Relaxed structures from a DFT study of a free-standing (101) film of 2 cation layers cut from tetragonal (P42/nmc) ZrO2; indexed on a 3.6 × 3.6 × 5.2 Å cell, bare

They can include metastable forms, forms that only their symmetry keeps from distorting, and reference structures, such as a clean host or a free molecule. Many lattices were held, and may come from another functional. Learned potentials proposed many of the starting structures, and made any amorphous part.

A film (16 O and 8 Zr atoms), relaxed in r2SCAN+rVV10:
24
Lattice="7.1895 0 0 3.5947 6.3247 0 0 0 18.5" pbc="T T F"
O 3.595 0.283 6.987
O 7.19 0.282 6.987
O 5.39 3.711 7.11
O 8.984 3.711 7.11
Zr 3.593 4.655 7.753
Zr 7.188 4.655 7.753
Zr 1.792 1.379 7.897
Zr 5.386 1.379 7.897
O 3.59 2.366 8.481
O 7.185 2.365 8.481
O 5.392 5.8 8.676
O 8.986 5.8 8.676
O 3.595 4.481 9.824
O 7.19 4.481 9.825
O 1.793 1.591 10.019
O 5.388 1.591 10.019
Zr 3.589 2.578 10.603
Zr 7.184 2.577 10.603
Zr 5.39 5.626 10.748
Zr 8.984 5.626 10.748
O 3.592 0.245 11.39
O 7.187 0.246 11.39
O 5.393 3.674 11.513
O 8.988 3.674 11.513
